Relaxed structures: Pa-3 ZnSe2(100) on P4mm BaTiO3(100)

2 cells of ZnSe2(100) on 5 of BaTiO3(100), with [01-1] along [02-1]; the film is strained by +1.7% and +0.1% in the plane and −0.7% along its normal. The learned potential PET-MAD placed the film on the substrate, for up to three pairs of terminations. DFT then relaxed up to 6 Å on each side of the interface, with the rest of the substrate held and the rest of the film rigid, and the same atoms of each slab alone.

The interface (25 Ba, 75 O, 64 Se, 25 Ti and 32 Zn atoms), relaxed in r2SCAN+rVV10:
221
Lattice="-7.9523 4.0379 0 -3.9762 -8.0758 0 0 0 57.6" pbc="T T F"
O -3.88 -6.147 6.695
O -9.894 -4.188 6.717
O -5.917 -4.189 6.717
O -7.856 -2.109 6.695
O -3.88 -2.109 6.695
O -9.893 -0.151 6.717
O -5.917 -0.151 6.717
O -1.941 -0.151 6.717
O -7.856 1.929 6.695
O -3.88 1.929 6.695
Ti -6.04 -5.98 6.827
Ti -10.016 -1.942 6.827
Ti -6.04 -1.942 6.827
Ti -2.064 -1.942 6.827
Ti -6.04 2.096 6.827
Ba -7.971 -4.029 8.628
Ba -3.995 -4.029 8.628
Ba -7.971 0.009 8.628
Ba -3.995 0.009 8.628
Ba -0.019 0.009 8.628
O -5.942 -6.109 8.707
O -9.918 -2.072 8.707
O -5.942 -2.072 8.707
O -1.966 -2.072 8.707
O -5.942 1.966 8.707
O -3.928 -6.114 10.695
Ti -6.033 -5.975 10.712
O -9.921 -4.141 10.697
O -5.945 -4.141 10.697
O -7.904 -2.076 10.695
O -3.928 -2.076 10.695
Ti -10.009 -1.937 10.712
Ti -6.033 -1.937 10.712
Ti -2.057 -1.937 10.712
O -9.921 -0.103 10.697
O -5.945 -0.103 10.697
O -1.969 -0.103 10.697
O -7.904 1.962 10.695
O -3.928 1.962 10.695
Ti -6.033 2.101 10.712
Ba -3.976 -8.063 12.681
O -5.964 -6.101 12.681
Ba -7.952 -4.025 12.681
Ba -3.976 -4.025 12.681
O -9.94 -2.064 12.681
O -5.964 -2.063 12.681
O -1.988 -2.063 12.681
Ba -7.952 0.013 12.681
Ba -3.976 0.013 12.681
O -5.964 1.974 12.681
O -3.976 -6.101 14.669
Ti -5.964 -5.989 14.669
O -9.94 -4.123 14.669
O -5.964 -4.123 14.669
O -7.952 -2.064 14.669
O -3.976 -2.063 14.669
Ti -9.94 -1.951 14.669
Ti -5.964 -1.951 14.669
Ti -1.988 -1.951 14.669
O -9.94 -0.085 14.669
O -5.964 -0.085 14.669
O -1.988 -0.085 14.669
O -7.952 1.974 14.669
O -3.976 1.974 14.669
Ti -5.964 2.087 14.669
Ba -3.976 -8.063 16.657
O -5.964 -6.101 16.657
Ba -7.952 -4.025 16.657
Ba -3.976 -4.025 16.657
O -9.94 -2.064 16.657
O -5.964 -2.063 16.657
O -1.988 -2.063 16.657
Ba -7.952 0.013 16.657
Ba -3.976 0.013 16.657
O -5.964 1.974 16.657
O -3.976 -6.101 18.645
Ti -5.964 -5.989 18.645
O -9.94 -4.123 18.645
O -5.964 -4.123 18.645
O -7.952 -2.064 18.645
O -3.976 -2.063 18.645
Ti -9.94 -1.951 18.645
Ti -5.964 -1.951 18.645
Ti -1.988 -1.951 18.645
O -9.94 -0.085 18.645
O -5.964 -0.085 18.645
O -1.988 -0.085 18.645
O -7.952 1.974 18.645
O -3.976 1.974 18.645
Ti -5.964 2.087 18.645
Ba -3.978 -8.068 20.614
O -5.961 -6.106 20.614
Ba -7.953 -4.029 20.612
Ba -3.978 -4.029 20.613
O -9.938 -2.064 20.613
O -5.959 -2.066 20.605
O -1.986 -2.063 20.614
Ba -7.955 0.009 20.612
Ba -3.978 0.01 20.612
O -5.962 1.972 20.605
O -3.965 -6.101 22.643
O -9.932 -4.108 22.638
O -5.963 -4.111 22.639
O -7.94 -2.055 22.641
O -3.96 -2.059 22.631
O -5.956 -0.066 22.638
O -7.95 1.978 22.632
O -3.966 1.972 22.646
Ti -5.979 -6.007 22.671
Ti -9.956 -1.972 22.668
Ti -5.968 -1.962 22.667
Ti -2.006 -1.967 22.671
O -9.937 -0.074 22.652
O -1.986 -0.07 22.661
Ti -5.983 2.069 22.667
Ba -3.975 -8.069 24.537
Ba -7.952 -4.013 24.512
Ba -3.988 -4.032 24.528
O -5.928 -2.062 24.538
Ba -7.963 0.005 24.523
Ba -3.989 0.034 24.546
O -5.985 1.962 24.54
O -5.956 -6.092 24.564
O -9.929 -2.082 24.561
O -1.981 -2.075 24.569
Se -8.296 -5.655 27.629
Se -2.322 -3.581 27.553
Se -7.681 -2.068 27.603
Se -1.645 0.045 27.633
Zn -5.953 -5.627 28.57
Zn -9.523 -3.482 28.586
Zn -3.484 -1.468 28.554
Zn -7.929 0.414 28.57
Se -5.844 -2.985 28.839
Se -3.205 -5.406 28.877
Se -5.2 0.568 28.853
Se -7.811 3.086 28.882
Se -6.161 -6.531 30.865
Se -8.785 -4.069 30.867
Se -2.812 -2.034 30.861
Se -8.155 -0.475 30.854
Zn -2.783 -4.687 31.391
Zn -6.623 -2.64 31.381
Zn -0.655 -0.601 31.421
Zn -4.754 1.352 31.412
Se -4.603 -1.17 32.149
Se -5.27 -4.759 32.165
Se -10.558 -3.179 32.161
Se -7.249 1.291 32.155
Se -8.256 -5.79 33.911
Se -2.292 -3.771 33.911
Se -7.564 -2.182 33.916
Se -1.599 -0.163 33.916
Zn -5.707 -5.648 34.596
Zn -9.683 -3.63 34.598
Zn -3.718 -1.611 34.598
Zn -7.695 0.409 34.596
Se -3.159 -5.506 35.279
Se -5.834 -3.058 35.276
Se -5.147 0.551 35.279
Se -7.822 2.999 35.276
Se -6.141 -6.517 37.032
Se -8.818 -4.07 37.037
Se -2.854 -2.051 37.037
Se -8.129 -0.46 37.032
Zn -2.724 -4.642 37.716
Zn -6.701 -2.621 37.716
Zn -0.736 -0.602 37.716
Zn -4.712 1.415 37.716
Se -5.273 -4.782 38.399
Se -10.547 -3.194 38.398
Se -4.582 -1.175 38.398
Se -7.261 1.275 38.399
Se -8.256 -5.79 40.15
Se -2.292 -3.771 40.15
Se -7.564 -2.182 40.155
Se -1.599 -0.163 40.155
Zn -5.707 -5.648 40.835
Zn -9.683 -3.63 40.836
Zn -3.718 -1.611 40.836
Zn -7.695 0.409 40.835
Se -3.159 -5.506 41.518
Se -5.834 -3.058 41.515
Se -5.147 0.551 41.518
Se -7.822 2.999 41.515
Se -6.141 -6.517 43.27
Se -8.818 -4.07 43.275
Se -2.854 -2.051 43.275
Se -8.129 -0.46 43.27
Zn -2.724 -4.642 43.955
Zn -6.701 -2.621 43.954
Zn -0.736 -0.602 43.954
Zn -4.712 1.415 43.955
Se -5.273 -4.782 44.638
Se -10.547 -3.194 44.636
Se -4.582 -1.175 44.636
Se -7.261 1.275 44.638
Se -8.251 -5.781 46.367
Se -2.287 -3.762 46.367
Se -7.574 -2.176 46.37
Se -1.61 -0.157 46.37
Zn -5.755 -5.702 47.145
Zn -9.605 -3.641 47.138
Zn -3.641 -1.622 47.138
Zn -7.743 0.355 47.145
Se -3.17 -5.531 47.663
Se -5.807 -3.066 47.656
Se -5.158 0.526 47.663
Se -7.796 2.991 47.656
Se -8.825 -3.983 49.637
Se -2.861 -1.964 49.637
Se -6.183 -6.444 49.652
Se -8.171 -0.387 49.652
Zn -2.93 -4.669 49.963
Zn -6.512 -2.525 49.961
Zn -0.547 -0.506 49.961
Zn -4.918 1.388 49.963
Se -5.288 -4.632 50.923
Se -10.625 -3.074 50.905
Se -4.66 -1.055 50.905
Se -7.276 1.425 50.923

The strained slab of Pa-3 ZnSe2(100) alone (64 Se and 32 Zn atoms), relaxed in r2SCAN+rVV10:
96
Lattice="-7.9523 4.0379 0 -3.9762 -8.0758 0 0 0 38.4" pbc="T T F"
Se -8.305 -5.646 7.52
Se -2.335 -3.631 7.519
Se -7.599 -2.047 7.53
Se -1.64 -0.027 7.529
Zn -5.965 -5.678 8.499
Zn -9.443 -3.492 8.506
Zn -3.48 -1.481 8.504
Zn -7.946 0.381 8.501
Se -3.186 -5.455 8.811
Se -5.83 -2.997 8.819
Se -5.177 0.604 8.811
Se -7.823 3.063 8.819
Se -6.16 -6.539 10.8
Se -8.774 -4.065 10.808
Se -2.809 -2.047 10.808
Se -8.148 -0.482 10.801
Zn -2.773 -4.699 11.318
Zn -6.614 -2.632 11.323
Zn -0.65 -0.613 11.321
Zn -4.762 1.359 11.318
Se -5.261 -4.767 12.09
Se -10.558 -3.187 12.088
Se -4.594 -1.168 12.088
Se -7.249 1.29 12.09
Se -8.251 -5.791 13.836
Se -2.287 -3.772 13.836
Se -7.559 -2.183 13.841
Se -1.594 -0.164 13.841
Zn -5.702 -5.649 14.52
Zn -9.678 -3.63 14.522
Zn -3.713 -1.611 14.522
Zn -7.69 0.408 14.52
Se -3.154 -5.507 15.204
Se -5.829 -3.058 15.2
Se -5.142 0.55 15.204
Se -7.817 2.999 15.2
Se -6.135 -6.518 16.956
Se -8.813 -4.07 16.961
Se -2.849 -2.051 16.961
Se -8.123 -0.461 16.956
Zn -2.719 -4.643 17.64
Zn -6.696 -2.621 17.64
Zn -0.731 -0.602 17.64
Zn -4.707 1.414 17.64
Se -5.268 -4.782 18.323
Se -10.542 -3.194 18.322
Se -4.577 -1.175 18.322
Se -7.256 1.274 18.323
Se -8.251 -5.791 20.074
Se -2.287 -3.772 20.074
Se -7.559 -2.183 20.079
Se -1.594 -0.164 20.079
Zn -5.702 -5.649 20.759
Zn -9.678 -3.63 20.76
Zn -3.713 -1.611 20.76
Zn -7.69 0.408 20.759
Se -3.154 -5.507 21.442
Se -5.829 -3.058 21.439
Se -5.142 0.55 21.442
Se -7.817 2.999 21.439
Se -6.135 -6.518 23.194
Se -8.813 -4.07 23.2
Se -2.849 -2.051 23.2
Se -8.123 -0.461 23.194
Zn -2.719 -4.643 23.879
Zn -6.696 -2.621 23.878
Zn -0.731 -0.602 23.878
Zn -4.707 1.414 23.879
Se -5.268 -4.782 24.562
Se -10.542 -3.194 24.56
Se -4.577 -1.175 24.56
Se -7.256 1.274 24.562
Se -8.246 -5.781 26.291
Se -2.282 -3.762 26.291
Se -7.569 -2.176 26.294
Se -1.605 -0.157 26.294
Zn -5.75 -5.702 27.069
Zn -9.6 -3.642 27.063
Zn -3.636 -1.623 27.063
Zn -7.737 0.354 27.069
Se -3.165 -5.531 27.587
Se -5.802 -3.067 27.581
Se -5.153 0.526 27.587
Se -7.79 2.99 27.581
Se -6.178 -6.444 29.576
Se -8.82 -3.984 29.562
Se -2.856 -1.965 29.562
Se -8.166 -0.388 29.576
Zn -2.925 -4.669 29.887
Zn -6.507 -2.526 29.886
Zn -0.542 -0.507 29.886
Zn -4.913 1.387 29.887
Se -5.283 -4.633 30.848
Se -10.62 -3.075 30.829
Se -4.655 -1.056 30.829
Se -7.271 1.424 30.848

The interface (25 Ba, 75 O, 64 Se, 25 Ti and 32 Zn atoms), relaxed in r2SCAN+rVV10:
221
Lattice="-7.9523 4.0379 0 -3.9762 -8.0758 0 0 0 57.6" pbc="T T F"
O -5.971 -6.108 6.936
O -9.947 -2.07 6.936
O -5.971 -2.07 6.936
O -1.995 -2.07 6.936
O -5.971 1.968 6.936
Ba -3.967 -8.055 6.981
Ba -7.943 -4.018 6.981
Ba -3.967 -4.018 6.981
Ba -7.943 0.02 6.981
Ba -3.966 0.02 6.981
O -3.985 -6.096 8.846
Ti -5.949 -6.001 8.829
O -9.943 -4.107 8.839
O -5.966 -4.107 8.839
O -7.961 -2.058 8.846
O -3.985 -2.058 8.846
Ti -9.925 -1.964 8.829
Ti -5.949 -1.964 8.829
Ti -1.972 -1.964 8.829
O -9.943 -0.069 8.839
O -5.966 -0.069 8.839
O -1.99 -0.069 8.839
O -7.961 1.98 8.846
O -3.985 1.98 8.846
Ti -5.949 2.074 8.829
Ba -3.973 -8.062 10.886
O -5.966 -6.103 10.876
Ba -7.949 -4.024 10.886
Ba -3.973 -4.024 10.886
O -9.943 -2.065 10.876
O -5.966 -2.065 10.876
O -1.99 -2.065 10.876
Ba -7.949 0.014 10.886
Ba -3.973 0.014 10.886
O -5.966 1.973 10.876
O -3.976 -6.101 12.846
Ti -5.964 -5.989 12.846
O -9.94 -4.123 12.846
O -5.964 -4.123 12.846
O -7.952 -2.064 12.846
O -3.976 -2.063 12.846
Ti -9.94 -1.951 12.846
Ti -5.964 -1.951 12.846
Ti -1.988 -1.951 12.846
O -9.94 -0.085 12.846
O -5.964 -0.085 12.846
O -1.988 -0.085 12.846
O -7.952 1.974 12.846
O -3.976 1.974 12.846
Ti -5.964 2.087 12.846
Ba -3.976 -8.063 14.835
O -5.964 -6.101 14.835
Ba -7.952 -4.025 14.835
Ba -3.976 -4.025 14.835
O -9.94 -2.064 14.835
O -5.964 -2.063 14.835
O -1.988 -2.063 14.835
Ba -7.952 0.013 14.835
Ba -3.976 0.013 14.835
O -5.964 1.974 14.835
O -3.976 -6.101 16.823
Ti -5.964 -5.989 16.823
O -9.94 -4.123 16.823
O -5.964 -4.123 16.823
O -7.952 -2.064 16.823
O -3.976 -2.063 16.823
Ti -9.94 -1.951 16.823
Ti -5.964 -1.951 16.823
Ti -1.988 -1.951 16.823
O -9.94 -0.085 16.823
O -5.964 -0.085 16.823
O -1.988 -0.085 16.823
O -7.952 1.974 16.823
O -3.976 1.974 16.823
Ti -5.964 2.087 16.823
Ba -3.976 -8.063 18.811
O -5.964 -6.101 18.811
Ba -7.952 -4.025 18.811
Ba -3.976 -4.025 18.811
O -9.94 -2.064 18.811
O -5.964 -2.063 18.811
O -1.988 -2.063 18.811
Ba -7.952 0.013 18.811
Ba -3.976 0.013 18.811
O -5.964 1.974 18.811
O -3.934 -6.106 20.799
Ti -6.028 -5.97 20.773
O -9.924 -4.137 20.8
O -5.947 -4.134 20.792
O -7.909 -2.072 20.799
O -3.928 -2.07 20.791
Ti -10 -1.935 20.797
Ti -6.029 -1.936 20.773
Ti -2.051 -1.933 20.771
O -9.921 -0.096 20.795
O -5.95 -0.097 20.788
O -1.969 -0.097 20.799
O -7.912 1.968 20.8
O -3.93 1.966 20.798
Ti -6.032 2.096 20.799
O -5.945 -6.099 22.788
O -9.92 -2.057 22.8
O -5.92 -2.066 22.761
O -1.968 -2.08 22.791
O -5.945 1.95 22.797
Ba -3.97 -8.048 22.853
Ba -7.996 -4.039 22.865
Ba -3.977 -4.03 22.857
Ba -7.971 0.002 22.866
Ba -4.005 0.026 22.868
Ti -6.033 -1.97 24.625
Ti -2.036 -1.9 24.647
Ti -6.033 -5.964 24.651
O -5.938 -4.15 24.715
O -7.85 -2.103 24.72
Ti -10.001 -1.913 24.731
O -1.919 -0.106 24.704
Ti -6.087 2.086 24.73
O -3.888 -6.132 24.819
O -9.924 -4.209 24.784
O -3.885 -2.104 24.785
O -5.923 -0.168 24.776
O -9.895 -0.131 24.84
O -7.921 1.939 24.78
O -3.863 1.939 24.841
Se -4.246 -4.433 27.33
Se -9.465 -2.733 27.338
Se -3.454 -0.834 27.328
Se -5.97 1.689 27.451
Zn -3.859 -6.813 28.274
Zn -8.099 -4.919 28.301
Zn -2.407 -3.03 28.285
Zn -5.805 -0.819 28.303
Se -8.583 -0.895 28.579
Se -7.856 2.657 28.554
Se -5.969 -3.456 28.651
Se -2.558 0.951 28.664
Se -3.617 -5.942 30.593
Se -8.935 -4.36 30.587
Se -2.975 -2.367 30.599
Se -5.599 0.102 30.593
Zn -8.999 -1.704 31.113
Zn -7.131 2.284 31.066
Zn -5.125 -3.794 31.19
Zn -3.006 0.28 31.153
Se -4.484 -7.713 31.906
Se -7.17 -5.25 31.89
Se -6.508 -1.652 31.896
Se -9.138 0.811 31.886
Se -9.463 -2.639 33.646
Se -3.499 -0.62 33.646
Se -4.191 -4.228 33.651
Se -6.179 1.829 33.651
Zn -4.06 -6.819 34.331
Zn -8.037 -4.799 34.332
Zn -2.072 -2.78 34.332
Zn -6.048 -0.762 34.331
Se -5.921 -3.353 35.011
Se -8.596 -0.904 35.014
Se -2.632 1.115 35.014
Se -7.909 2.704 35.011
Se -3.626 -5.95 36.766
Se -8.901 -4.36 36.772
Se -2.937 -2.341 36.772
Se -5.615 0.107 36.766
Zn -5.054 -3.789 37.45
Zn -9.031 -1.768 37.451
Zn -3.067 0.251 37.451
Zn -7.042 2.267 37.45
Se -4.494 -7.685 38.134
Se -7.173 -5.235 38.132
Se -6.482 -1.628 38.134
Se -9.161 0.821 38.132
Se -4.191 -4.228 39.889
Se -9.463 -2.639 39.885
Se -3.499 -0.62 39.885
Se -6.179 1.829 39.889
Zn -4.06 -6.819 40.569
Zn -8.037 -4.799 40.571
Zn -2.072 -2.78 40.571
Zn -6.048 -0.762 40.569
Se -5.921 -3.353 41.249
Se -7.909 2.704 41.249
Se -8.596 -0.904 41.252
Se -2.632 1.115 41.252
Se -3.626 -5.95 43.005
Se -8.901 -4.36 43.01
Se -2.937 -2.341 43.01
Se -5.615 0.107 43.005
Zn -5.054 -3.789 43.689
Zn -9.031 -1.768 43.689
Zn -3.067 0.251 43.689
Zn -7.042 2.267 43.689
Se -4.494 -7.685 44.372
Se -7.173 -5.235 44.371
Se -6.482 -1.628 44.372
Se -9.161 0.821 44.371
Se -4.181 -4.235 46.105
Se -9.468 -2.648 46.101
Se -3.504 -0.629 46.101
Se -6.169 1.822 46.105
Zn -4.012 -6.765 46.879
Zn -8.114 -4.788 46.873
Zn -2.149 -2.769 46.873
Zn -6 -0.708 46.879
Se -5.948 -3.344 47.391
Se -8.585 -0.88 47.398
Se -2.621 1.139 47.398
Se -7.936 2.713 47.391
Se -3.584 -6.023 49.386
Se -8.894 -4.446 49.372
Se -2.93 -2.427 49.372
Se -5.572 0.034 49.386
Zn -5.243 -3.885 49.696
Zn -8.825 -1.741 49.698
Zn -2.861 0.278 49.698
Zn -7.231 2.172 49.696
Se -7.095 -5.355 50.64
Se -9.083 0.702 50.64
Se -6.467 -1.778 50.658
Se -0.503 0.241 50.658
